Relaxed structures from a DFT study of atomic Cl adsorbed on chlorinated α-Al2O3(0001), with 5.1 terminal Cl and 5.1 bridging OH per nm²

They can include metastable forms and reference structures, such as a clean host or a free molecule. Learned potentials proposed many of the starting structures, and made any amorphous part.

A slab (Al56Cl15H14O84, net moment 1 μB), relaxed in r2SCAN+rVV10 with the first 49 atoms held:
169
Lattice="12.5758 0 0 -6.2879 10.891 0 0 0 29" pbc="T T F"
Cl 7.958 1.451 5
Cl 3.473 2.996 5
Cl -1.035 4.543 5
Cl 7.07 6.114 5
Cl 2.557 7.667 5
Cl -1.926 9.218 5
Cl 6.163 10.778 5.001
H 1.761 1.189 6.833
H 9.84 2.751 6.829
H 5.354 4.301 6.833
H 0.86 5.86 6.831
H -3.632 7.416 6.831
H 4.453 8.972 6.831
H -0.038 10.528 6.832
Al 7.937 1.525 7.087
Al 3.446 3.079 7.087
Al -1.046 4.635 7.087
Al 7.04 6.192 7.087
Al 2.547 7.748 7.087
Al -1.944 9.303 7.087
Al 6.141 10.86 7.087
O 1.212 1.088 7.631
O 9.296 2.645 7.631
O 4.805 4.2 7.631
O 0.312 5.756 7.629
O -4.177 7.312 7.631
O 3.905 8.868 7.629
O -0.585 10.424 7.63
O 10.987 0.624 7.8
O 3.785 1.535 7.829
O 6.496 2.179 7.801
O -0.706 3.09 7.828
O 2.005 3.735 7.8
O 7.378 4.646 7.828
O -2.487 5.291 7.801
O 2.886 6.202 7.827
O 5.598 6.847 7.8
O -1.605 7.758 7.828
O 1.106 8.403 7.801
O 6.479 9.314 7.828
O -3.385 9.959 7.801
O 1.988 10.87 7.827
Al 5.338 1.126 8.641
Al 0.847 2.682 8.64
Al 8.931 4.238 8.641
Al 4.44 5.794 8.639
Al -0.051 7.349 8.64
Al -4.543 8.906 8.641
Al 3.542 10.462 8.64
Al 2.735 0.52 8.988
Al 10.82 2.076 8.987
Al 6.327 3.631 8.985
Al 1.836 5.188 8.986
Al -2.655 6.745 8.986
Al 5.429 8.3 8.985
Al 0.937 9.855 8.986
O 4.306 0.079 9.882
O 6.745 0.546 9.91
O 9.611 0.965 9.922
O -0.182 1.633 9.883
O 2.255 2.101 9.914
O 5.118 2.519 9.923
O 7.901 3.19 9.879
O 10.341 3.658 9.914
O 0.627 4.076 9.923
O 3.409 4.746 9.878
O 5.847 5.212 9.907
O 8.712 5.632 9.922
O -1.083 6.303 9.882
O 1.355 6.769 9.911
O 4.218 7.188 9.919
O 7.003 7.859 9.877
O -3.133 8.328 9.915
O -0.273 8.741 9.925
O 2.511 9.414 9.878
O 4.95 9.882 9.912
O -4.761 10.3 9.925
Al 12.565 0.001 10.741
Al 8.07 1.559 10.733
Al 3.579 3.114 10.736
Al -0.91 4.671 10.737
Al 7.171 6.227 10.729
Al 2.68 7.783 10.734
Al -1.81 9.341 10.742
Al 5.404 1.03 11.245
Al 9.003 4.143 11.244
Al 4.507 5.697 11.239
Al 0.014 7.254 11.246
Al -4.47 8.811 11.247
Al 3.613 10.366 11.243
Al 0.919 2.579 11.25
O 8.362 0.069 12.053
O 11.226 0.489 12.07
O 1.095 0.951 12.12
O 3.867 1.625 12.063
O 6.732 2.045 12.068
O 9.173 2.512 12.102
O -0.622 3.18 12.06
O 2.239 3.601 12.07
O 4.678 4.069 12.098
O 7.462 4.735 12.054
O -2.251 5.157 12.073
O 0.188 5.624 12.103
O 2.969 6.293 12.056
O 5.833 6.709 12.054
O 8.279 7.178 12.099
O -1.525 7.848 12.073
O 1.342 8.267 12.068
O 3.783 8.734 12.1
O 6.565 9.409 12.056
O -3.153 9.82 12.085
O -0.706 10.286 12.092
Al 2.67 0.508 13.04
Al 10.746 2.07 13.002
Al 6.25 3.628 12.995
Al 1.759 5.183 13
Al -2.733 6.74 13.012
Al 5.359 8.291 12.992
Al 0.863 9.847 12.992
Al 8.144 1.466 13.33
Al 3.641 3.024 13.331
Al -0.845 4.577 13.336
Al 7.24 6.131 13.321
Al 2.752 7.688 13.334
Al -1.744 9.251 13.345
Al -6.232 10.799 13.342
O 5.196 2.619 14.148
O 6.989 0.411 14.171
O 9.692 1.052 14.155
O 2.49 1.978 14.194
O -2.003 3.527 14.183
O 0.707 4.166 14.156
O 6.085 5.085 14.176
O 8.787 5.724 14.157
O 1.593 6.639 14.181
O 4.304 7.273 14.152
O -2.903 8.203 14.222
O -0.188 8.834 14.158
O 5.182 9.747 14.179
O -4.694 10.382 14.195
O 6.863 7.733 14.287
O -2.095 10.849 14.324
O -0.314 1.503 14.359
O 7.773 3.054 14.356
O 3.28 4.616 14.352
O -1.212 6.17 14.359
O 2.385 9.279 14.354
Al 5.542 1.07 14.859
Al 1.044 2.624 14.904
Al 9.128 4.178 14.895
Al 4.643 5.73 14.894
Al 0.151 7.289 14.897
Al -4.359 8.838 14.924
Al 3.742 10.399 14.895
H 6.319 7.623 15.088
H 11.716 1.398 15.158
H 7.233 2.937 15.158
H 2.736 4.509 15.152
H -1.743 6.05 15.166
H 1.836 9.173 15.15
H -2.554 10.656 15.2
Cl 5.7 1.264 16.96
Cl 1.004 2.719 16.992
Cl 9.122 4.268 16.984
Cl 4.624 5.793 16.984
Cl 0.144 7.36 16.986
Cl -4.878 8.472 16.99
Cl 3.734 10.482 16.984
Cl -2.888 10.275 17.077

A slab (Al56Cl15H14O84, net moment 1 μB), relaxed in r2SCAN+rVV10 with the first 49 atoms held:
169
Lattice="12.5758 0 0 -6.2879 10.891 0 0 0 29" pbc="T T F"
Cl 7.958 1.451 5
Cl 3.473 2.996 5
Cl -1.035 4.543 5
Cl 7.07 6.114 5
Cl 2.557 7.667 5
Cl -1.926 9.218 5
Cl 6.163 10.778 5.001
H 1.761 1.189 6.833
H 9.84 2.751 6.829
H 5.354 4.301 6.833
H 0.86 5.86 6.831
H -3.632 7.416 6.831
H 4.453 8.972 6.831
H -0.038 10.528 6.832
Al 7.937 1.525 7.087
Al 3.446 3.079 7.087
Al -1.046 4.635 7.087
Al 7.04 6.192 7.087
Al 2.547 7.748 7.087
Al -1.944 9.303 7.087
Al 6.141 10.86 7.087
O 1.212 1.088 7.631
O 9.296 2.645 7.631
O 4.805 4.2 7.631
O 0.312 5.756 7.629
O -4.177 7.312 7.631
O 3.905 8.868 7.629
O -0.585 10.424 7.63
O 10.987 0.624 7.8
O 3.785 1.535 7.829
O 6.496 2.179 7.801
O -0.706 3.09 7.828
O 2.005 3.735 7.8
O 7.378 4.646 7.828
O -2.487 5.291 7.801
O 2.886 6.202 7.827
O 5.598 6.847 7.8
O -1.605 7.758 7.828
O 1.106 8.403 7.801
O 6.479 9.314 7.828
O -3.385 9.959 7.801
O 1.988 10.87 7.827
Al 5.338 1.126 8.641
Al 0.847 2.682 8.64
Al 8.931 4.238 8.641
Al 4.44 5.794 8.639
Al -0.051 7.349 8.64
Al -4.543 8.906 8.641
Al 3.542 10.462 8.64
Al 2.734 0.52 8.987
Al 10.819 2.078 8.986
Al 6.327 3.632 8.985
Al 1.836 5.187 8.986
Al -2.655 6.744 8.987
Al 5.431 8.299 8.987
Al 0.938 9.855 8.984
O 4.307 0.078 9.879
O 6.745 0.544 9.907
O 9.61 0.965 9.921
O -0.185 1.635 9.882
O 2.253 2.102 9.912
O 5.117 2.52 9.921
O 7.902 3.192 9.878
O 10.341 3.66 9.915
O 0.625 4.074 9.924
O 3.409 4.746 9.878
O 5.849 5.214 9.913
O 8.713 5.632 9.925
O -1.084 6.302 9.881
O 1.356 6.77 9.909
O 4.221 7.188 9.921
O 7.004 7.856 9.883
O -3.135 8.325 9.914
O -0.272 8.743 9.923
O 2.512 9.414 9.878
O 4.951 9.882 9.913
O -4.763 10.299 9.923
Al 12.564 0.003 10.737
Al 8.07 1.56 10.728
Al 3.578 3.115 10.735
Al -0.912 4.674 10.742
Al 7.176 6.224 10.742
Al 2.681 7.782 10.733
Al -1.811 9.337 10.736
Al 5.405 1.03 11.24
Al 0.912 2.587 11.246
Al 9.004 4.143 11.247
Al 4.512 5.698 11.243
Al 0.014 7.254 11.244
Al 3.613 10.366 11.243
Al -4.471 8.803 11.251
O 8.36 0.067 12.054
O 11.223 0.489 12.073
O 1.086 0.957 12.103
O 3.867 1.625 12.057
O 6.731 2.041 12.054
O 9.178 2.51 12.099
O -0.627 3.181 12.073
O 2.24 3.6 12.068
O 4.681 4.066 12.1
O 7.464 4.741 12.056
O -2.255 5.152 12.084
O 0.192 5.618 12.092
O 2.972 6.293 12.053
O 5.836 6.713 12.07
O 8.281 7.175 12.12
O -1.523 7.848 12.062
O 1.342 8.268 12.067
O 3.783 8.735 12.101
O 6.564 9.403 12.06
O -3.15 9.825 12.07
O -0.711 10.292 12.098
Al 2.658 0.515 13.001
Al 10.741 2.072 13.012
Al 6.257 3.624 12.992
Al 1.761 5.18 12.992
Al -2.72 6.732 13.04
Al 5.356 8.293 13.001
Al 0.86 9.851 12.995
Al 8.138 1.464 13.32
Al 3.65 3.021 13.335
Al -0.846 4.583 13.345
Al 7.243 6.131 13.342
Al 2.754 7.689 13.33
Al -1.748 9.247 13.331
Al -6.234 10.8 13.335
O -0.193 8.842 14.148
O 6.983 0.417 14.176
O 9.685 1.056 14.157
O 2.49 1.972 14.181
O 5.202 2.606 14.153
O -2.005 3.536 14.222
O 0.71 4.167 14.158
O 6.08 5.08 14.18
O 8.78 5.715 14.196
O 1.599 6.635 14.171
O 4.302 7.276 14.154
O -2.9 8.202 14.194
O 5.183 9.751 14.183
O -4.683 10.39 14.156
O 7.761 3.065 14.287
O -1.197 6.181 14.324
O -0.314 1.503 14.358
O 3.283 4.612 14.354
O 6.872 7.726 14.36
O 2.383 9.278 14.355
O -2.11 10.84 14.352
Al 5.541 1.063 14.894
Al 1.048 2.622 14.897
Al 9.116 4.17 14.925
Al 4.64 5.732 14.895
Al 0.151 7.293 14.859
Al -4.345 8.848 14.905
Al 3.738 10.402 14.895
H 7.217 2.956 15.087
H 11.73 1.384 15.165
H 2.734 4.506 15.15
H -1.656 5.987 15.199
H 6.326 7.621 15.159
H 1.843 9.161 15.157
H -2.653 10.732 15.152
Cl 5.521 1.124 16.984
Cl 1.038 2.692 16.986
Cl 8.589 3.802 16.99
Cl 4.632 5.816 16.984
Cl 0.306 7.484 16.961
Cl -4.385 8.945 16.992
Cl 3.73 10.49 16.984
Cl -1.992 5.599 17.077

A slab (Al56Cl15H14O84, net moment 1 μB), relaxed in r2SCAN+rVV10 with the first 49 atoms held:
169
Lattice="12.5758 0 0 -6.2879 10.891 0 0 0 29" pbc="T T F"
Cl 7.958 1.451 5
Cl 3.473 2.996 5
Cl -1.035 4.543 5
Cl 7.07 6.114 5
Cl 2.557 7.667 5
Cl -1.926 9.218 5
Cl 6.163 10.778 5.001
H 1.761 1.189 6.833
H 9.84 2.751 6.829
H 5.354 4.301 6.833
H 0.86 5.86 6.831
H -3.632 7.416 6.831
H 4.453 8.972 6.831
H -0.038 10.528 6.832
Al 7.937 1.525 7.087
Al 3.446 3.079 7.087
Al -1.046 4.635 7.087
Al 7.04 6.192 7.087
Al 2.547 7.748 7.087
Al -1.944 9.303 7.087
Al 6.141 10.86 7.087
O 1.212 1.088 7.631
O 9.296 2.645 7.631
O 4.805 4.2 7.631
O 0.312 5.756 7.629
O -4.177 7.312 7.631
O 3.905 8.868 7.629
O -0.585 10.424 7.63
O 10.987 0.624 7.8
O 3.785 1.535 7.829
O 6.496 2.179 7.801
O -0.706 3.09 7.828
O 2.005 3.735 7.8
O 7.378 4.646 7.828
O -2.487 5.291 7.801
O 2.886 6.202 7.827
O 5.598 6.847 7.8
O -1.605 7.758 7.828
O 1.106 8.403 7.801
O 6.479 9.314 7.828
O -3.385 9.959 7.801
O 1.988 10.87 7.827
Al 5.338 1.126 8.641
Al 0.847 2.682 8.64
Al 8.931 4.238 8.641
Al 4.44 5.794 8.639
Al -0.051 7.349 8.64
Al -4.543 8.906 8.641
Al 3.542 10.462 8.64
Al 2.734 0.52 8.987
Al 10.819 2.076 8.986
Al 6.329 3.631 8.988
Al 1.836 5.187 8.984
Al -2.656 6.744 8.986
Al 5.43 8.3 8.987
Al 0.938 9.856 8.985
O 4.307 0.078 9.879
O 6.747 0.546 9.913
O 9.611 0.965 9.924
O -0.185 1.635 9.881
O 2.254 2.102 9.91
O 5.119 2.521 9.923
O 7.903 3.188 9.884
O 10.339 3.657 9.914
O 0.626 4.075 9.922
O 3.41 4.746 9.878
O 5.849 5.214 9.913
O 8.711 5.632 9.923
O -1.083 6.301 9.879
O 1.356 6.768 9.907
O 4.22 7.188 9.921
O 7.001 7.859 9.882
O -3.136 8.325 9.912
O -0.273 8.744 9.92
O 2.512 9.415 9.877
O 4.952 9.883 9.915
O -4.765 10.297 9.925
Al 12.562 0.006 10.742
Al 8.074 1.557 10.741
Al 3.579 3.115 10.733
Al -0.912 4.67 10.736
Al 7.175 6.226 10.737
Al 2.68 7.783 10.728
Al -1.812 9.338 10.735
Al 5.41 1.03 11.244
Al 0.913 2.586 11.244
Al 4.512 5.698 11.243
Al 0.015 7.253 11.239
Al -4.478 8.81 11.247
Al 3.614 10.367 11.246
Al 9.003 4.135 11.251
O 8.362 0.073 12.056
O 11.22 0.485 12.084
O 1.09 0.95 12.092
O 3.871 1.625 12.054
O 6.734 2.045 12.07
O 9.179 2.507 12.12
O -0.624 3.181 12.062
O 2.241 3.6 12.067
O 4.682 4.068 12.102
O 7.463 4.736 12.06
O -2.252 5.157 12.07
O 0.187 5.625 12.098
O 2.971 6.291 12.053
O 5.833 6.713 12.073
O 8.272 7.18 12.104
O -1.522 7.848 12.057
O 1.341 8.264 12.054
O 3.788 8.734 12.098
O 6.559 9.404 12.073
O -3.149 9.823 12.068
O -0.709 10.289 12.101
Al 2.659 0.512 12.993
Al 10.755 2.064 13.04
Al 6.254 3.626 13.002
Al 1.759 5.184 12.994
Al -2.732 6.739 13.001
Al 5.352 8.296 13.011
Al 0.868 9.847 12.992
Al 8.141 1.463 13.342
Al 3.653 3.021 13.33
Al -0.85 4.58 13.331
Al 7.24 6.133 13.336
Al 2.749 7.687 13.32
Al -1.739 9.244 13.335
Al -6.235 10.806 13.345
O 0.705 4.175 14.148
O 6.978 0.412 14.179
O 9.678 1.046 14.196
O 2.497 1.967 14.171
O 5.201 2.608 14.155
O -2.001 3.534 14.193
O 6.081 5.083 14.184
O 8.791 5.722 14.156
O 1.594 6.64 14.175
O 4.295 7.28 14.157
O -2.899 8.195 14.181
O -0.187 8.829 14.153
O 5.182 9.758 14.221
O -4.679 10.389 14.158
O -0.299 1.514 14.324
O 2.371 9.289 14.286
O 7.771 3.058 14.36
O 3.281 4.611 14.354
O -1.211 6.172 14.352
O 6.872 7.726 14.359
O -2.106 10.835 14.354
Al 5.539 1.064 14.894
Al 1.05 2.625 14.858
Al 9.129 4.18 14.904
Al 4.636 5.734 14.895
Al 0.152 7.285 14.894
Al -4.34 8.845 14.898
Al 3.726 10.393 14.924
H 1.828 9.179 15.087
H -0.759 1.321 15.2
H 7.224 2.953 15.158
H 2.739 4.495 15.155
H -1.754 6.064 15.152
H 6.34 7.608 15.165
H -2.655 10.729 15.151
Cl 5.534 1.147 16.984
Cl 1.203 2.814 16.961
Cl 9.09 4.275 16.992
Cl 4.626 5.82 16.984
Cl 0.134 7.345 16.984
Cl -4.348 8.916 16.986
Cl 3.208 10.017 16.989
Cl 11.483 0.931 17.075

A slab (Al56Cl15H14O84, net moment 1 μB), relaxed in r2SCAN+rVV10 with the first 49 atoms held:
169
Lattice="12.5758 0 0 -6.2879 10.891 0 0 0 29" pbc="T T F"
Cl 7.958 1.451 5
Cl 3.473 2.996 5
Cl -1.035 4.543 5
Cl 7.07 6.114 5
Cl 2.557 7.667 5
Cl -1.926 9.218 5
Cl 6.163 10.778 5.001
H 1.761 1.189 6.833
H 9.84 2.751 6.829
H 5.354 4.301 6.833
H 0.86 5.86 6.831
H -3.632 7.416 6.831
H 4.453 8.972 6.831
H -0.038 10.528 6.832
Al 7.937 1.525 7.087
Al 3.446 3.079 7.087
Al -1.046 4.635 7.087
Al 7.04 6.192 7.087
Al 2.547 7.748 7.087
Al -1.944 9.303 7.087
Al 6.141 10.86 7.087
O 1.212 1.088 7.631
O 9.296 2.645 7.631
O 4.805 4.2 7.631
O 0.312 5.756 7.629
O -4.177 7.312 7.631
O 3.905 8.868 7.629
O -0.585 10.424 7.63
O 10.987 0.624 7.8
O 3.785 1.535 7.829
O 6.496 2.179 7.801
O -0.706 3.09 7.828
O 2.005 3.735 7.8
O 7.378 4.646 7.828
O -2.487 5.291 7.801
O 2.886 6.202 7.827
O 5.598 6.847 7.8
O -1.605 7.758 7.828
O 1.106 8.403 7.801
O 6.479 9.314 7.828
O -3.385 9.959 7.801
O 1.988 10.87 7.827
Al 5.338 1.126 8.641
Al 0.847 2.682 8.64
Al 8.931 4.238 8.641
Al 4.44 5.794 8.639
Al -0.051 7.349 8.64
Al -4.543 8.906 8.641
Al 3.542 10.462 8.64
Al 2.735 0.521 8.988
Al 10.819 2.077 8.984
Al 6.327 3.632 8.987
Al 1.837 5.187 8.987
Al -2.654 6.743 8.987
Al 5.429 8.299 8.984
Al 0.937 9.855 8.986
O 4.306 0.079 9.883
O 6.745 0.546 9.912
O 9.608 0.965 9.92
O -0.183 1.635 9.877
O 2.257 2.104 9.915
O 5.116 2.518 9.925
O 7.9 3.19 9.879
O 10.34 3.658 9.913
O 0.629 4.076 9.924
O 3.408 4.746 9.881
O 5.847 5.214 9.91
O 8.712 5.632 9.922
O -1.08 6.3 9.883
O 1.356 6.768 9.913
O 4.219 7.187 9.922
O 7.003 7.858 9.878
O -3.134 8.326 9.914
O -0.271 8.743 9.923
O 2.51 9.414 9.878
O 4.949 9.88 9.907
O -4.762 10.3 9.922
Al 12.561 0.004 10.728
Al 8.069 1.559 10.735
Al 3.58 3.118 10.742
Al -0.909 4.668 10.741
Al 7.172 6.226 10.733
Al 2.681 7.782 10.736
Al -1.808 9.338 10.737
Al 5.404 1.031 11.247
Al 0.919 2.587 11.246
Al 9.003 4.142 11.244
Al 4.506 5.698 11.244
Al 0.02 7.247 11.25
Al -4.471 8.81 11.244
Al 3.608 10.365 11.239
O 8.359 0.069 12.057
O 11.222 0.486 12.054
O 1.093 0.955 12.099
O 3.865 1.625 12.073
O 6.732 2.044 12.068
O 9.172 2.51 12.101
O -0.62 3.186 12.056
O 2.237 3.596 12.084
O 4.684 4.062 12.092
O 7.464 4.737 12.054
O -2.248 5.157 12.07
O 0.197 5.619 12.12
O 2.969 6.292 12.062
O 5.834 6.712 12.067
O 8.275 7.179 12.102
O -1.52 7.848 12.06
O 1.341 8.268 12.069
O 3.78 8.736 12.097
O 6.564 9.403 12.054
O -3.149 9.824 12.073
O -0.711 10.291 12.103
Al 2.657 0.516 13.012
Al 10.749 2.068 12.992
Al 6.252 3.624 12.993
Al 1.772 5.176 13.04
Al -2.728 6.737 13.002
Al 5.352 8.296 12.995
Al 0.861 9.85 13.001
Al 8.142 1.465 13.335
Al 3.646 3.027 13.345
Al -0.841 4.575 13.342
Al 7.246 6.133 13.33
Al 2.743 7.691 13.331
Al -1.743 9.244 13.336
Al -6.234 10.799 13.32
O 4.298 7.286 14.147
O 6.983 0.416 14.181
O 9.694 1.05 14.152
O 2.487 1.98 14.221
O 5.202 2.61 14.158
O -2.004 3.524 14.179
O 0.696 4.159 14.196
O 6.09 5.079 14.171
O 8.794 5.72 14.155
O 1.592 6.646 14.193
O -2.901 8.195 14.183
O -0.191 8.834 14.156
O 5.187 9.752 14.175
O -4.687 10.391 14.156
O -0.323 1.51 14.287
O 3.295 4.626 14.324
O 7.775 3.056 14.354
O -1.212 6.17 14.36
O 6.875 7.722 14.356
O 2.382 9.284 14.351
O -2.11 10.837 14.359
Al 5.54 1.066 14.897
Al 1.032 2.615 14.925
Al 9.132 4.176 14.895
Al 4.644 5.738 14.859
Al 0.147 7.292 14.904
Al -4.346 8.846 14.895
Al 3.744 10.398 14.894
H 11.708 1.399 15.087
H 7.227 2.948 15.151
H 2.839 4.429 15.201
H -1.758 6.065 15.159
H 6.335 7.605 15.158
H 1.839 9.175 15.152
H -2.64 10.718 15.166
Cl 5.532 1.135 16.986
Cl 0.51 2.246 16.991
Cl 9.125 4.26 16.984
Cl 4.802 5.933 16.96
Cl 0.109 7.389 16.991
Cl -4.352 8.936 16.983
Cl 3.725 10.459 16.983
Cl 2.511 4.037 17.077

A slab (Al56Cl15H14O84, net moment 1 μB), relaxed in r2SCAN+rVV10 with the first 49 atoms held:
169
Lattice="12.5758 0 0 -6.2879 10.891 0 0 0 29" pbc="T T F"
Cl 7.958 1.451 5
Cl 3.473 2.996 5
Cl -1.035 4.543 5
Cl 7.07 6.114 5
Cl 2.557 7.667 5
Cl -1.926 9.218 5
Cl 6.163 10.778 5.001
H 1.761 1.189 6.833
H 9.84 2.751 6.829
H 5.354 4.301 6.833
H 0.86 5.86 6.831
H -3.632 7.416 6.831
H 4.453 8.972 6.831
H -0.038 10.528 6.832
Al 7.937 1.525 7.087
Al 3.446 3.079 7.087
Al -1.046 4.635 7.087
Al 7.04 6.192 7.087
Al 2.547 7.748 7.087
Al -1.944 9.303 7.087
Al 6.141 10.86 7.087
O 1.212 1.088 7.631
O 9.296 2.645 7.631
O 4.805 4.2 7.631
O 0.312 5.756 7.629
O -4.177 7.312 7.631
O 3.905 8.868 7.629
O -0.585 10.424 7.63
O 10.987 0.624 7.8
O 3.785 1.535 7.829
O 6.496 2.179 7.801
O -0.706 3.09 7.828
O 2.005 3.735 7.8
O 7.378 4.646 7.828
O -2.487 5.291 7.801
O 2.886 6.202 7.827
O 5.598 6.847 7.8
O -1.605 7.758 7.828
O 1.106 8.403 7.801
O 6.479 9.314 7.828
O -3.385 9.959 7.801
O 1.988 10.87 7.827
Al 5.338 1.126 8.641
Al 0.847 2.682 8.64
Al 8.931 4.238 8.641
Al 4.44 5.794 8.639
Al -0.051 7.349 8.64
Al -4.543 8.906 8.641
Al 3.542 10.462 8.64
Al 2.735 0.521 8.988
Al 10.819 2.077 8.984
Al 6.327 3.632 8.987
Al 1.837 5.187 8.987
Al -2.654 6.743 8.987
Al 5.429 8.299 8.984
Al 0.937 9.855 8.986
O 4.306 0.08 9.883
O 6.745 0.546 9.912
O 9.608 0.965 9.92
O -0.183 1.635 9.877
O 2.257 2.104 9.915
O 5.116 2.518 9.925
O 7.9 3.19 9.879
O 10.34 3.658 9.913
O 0.629 4.077 9.924
O 3.408 4.746 9.881
O 5.847 5.214 9.91
O 8.712 5.633 9.922
O -1.08 6.3 9.883
O 1.356 6.768 9.913
O 4.219 7.187 9.922
O 7.003 7.858 9.878
O -3.134 8.326 9.914
O -0.271 8.743 9.923
O 2.51 9.414 9.878
O 4.949 9.88 9.907
O -4.762 10.3 9.922
Al 12.561 0.004 10.728
Al 8.069 1.559 10.735
Al 3.58 3.118 10.742
Al -0.909 4.668 10.741
Al 7.172 6.226 10.733
Al 2.681 7.782 10.736
Al -1.808 9.338 10.738
Al 5.403 1.031 11.247
Al 0.919 2.587 11.247
Al 9.003 4.142 11.244
Al 4.506 5.698 11.243
Al -4.471 8.81 11.244
Al 3.608 10.365 11.24
Al 0.02 7.247 11.25
O 8.358 0.07 12.057
O 11.222 0.485 12.054
O 1.093 0.955 12.099
O 3.864 1.625 12.073
O 6.732 2.044 12.068
O 9.172 2.51 12.101
O -0.621 3.186 12.056
O 2.237 3.596 12.084
O 4.683 4.062 12.092
O 7.464 4.737 12.054
O -2.249 5.157 12.07
O 0.196 5.619 12.12
O 2.968 6.293 12.062
O 5.833 6.712 12.067
O 8.275 7.179 12.102
O -1.52 7.848 12.06
O 1.341 8.269 12.069
O 3.78 8.736 12.098
O 6.563 9.403 12.054
O -3.149 9.824 12.073
O -0.711 10.291 12.104
Al 2.657 0.516 13.012
Al 10.749 2.068 12.992
Al 6.252 3.624 12.993
Al 1.772 5.176 13.04
Al -2.728 6.737 13.002
Al 5.352 8.296 12.994
Al 0.861 9.851 13.001
Al 8.142 1.465 13.335
Al 3.646 3.027 13.345
Al -0.842 4.575 13.342
Al 7.246 6.133 13.33
Al 2.743 7.691 13.331
Al -1.743 9.245 13.336
Al -6.234 10.799 13.32
O 4.298 7.286 14.148
O 6.982 0.416 14.181
O 9.694 1.05 14.153
O 2.486 1.98 14.222
O 5.201 2.611 14.158
O -2.004 3.524 14.18
O 0.696 4.159 14.196
O 6.09 5.079 14.171
O 8.794 5.72 14.155
O 1.592 6.646 14.193
O -2.901 8.195 14.184
O -0.191 8.834 14.156
O 5.187 9.752 14.176
O -4.688 10.392 14.157
O -0.323 1.51 14.285
O 3.294 4.626 14.323
O 7.775 3.056 14.354
O -1.212 6.17 14.36
O 6.874 7.722 14.355
O 2.382 9.284 14.351
O -2.111 10.838 14.359
Al 5.54 1.067 14.897
Al 1.031 2.615 14.926
Al 9.132 4.176 14.895
Al 4.642 5.737 14.859
Al 0.146 7.292 14.905
Al -4.346 8.846 14.895
Al 3.744 10.398 14.894
H 11.71 1.401 15.087
H 7.226 2.95 15.151
H 2.835 4.431 15.198
H -1.758 6.065 15.159
H 6.333 7.607 15.157
H 1.839 9.176 15.152
H -2.642 10.719 15.166
Cl 5.531 1.137 16.986
Cl 0.501 2.244 16.989
Cl 9.124 4.26 16.984
Cl 4.792 5.926 16.962
Cl 0.107 7.389 16.992
Cl -4.355 8.935 16.984
Cl 3.722 10.456 16.984
Cl 2.502 4.037 17.076
